Relaxed crystal structures

Hf3Fe2Si3 (Cmcm), relaxed in PBEsol:
{"group": "Cmcm", "cell": {"a": 3.802, "b": 9.84, "c": 12.715}, "sites": [["Hf", "4c", 0, 0.1359, 0.25], ["Hf", "8f", 0, 0.4222, 0.1141], ["Fe", "8f", 0, 0.2793, 0.5814], ["Si", "4c", 0, 0.8345, 0.25], ["Si", "8f", 0, 0.1123, 0.0426]]}

LiHfPd (P4/nmm), relaxed in r2SCAN:
{"group": "P4/nmm", "origin": 2, "cell": {"a": 3.276, "c": 9.539}, "sites": [["Li", "2c", 0.25, 0.25, 0.0749], ["Hf", "2c", 0.25, 0.25, 0.3928], ["Pd", "2c", 0.25, 0.25, 0.7671]]}
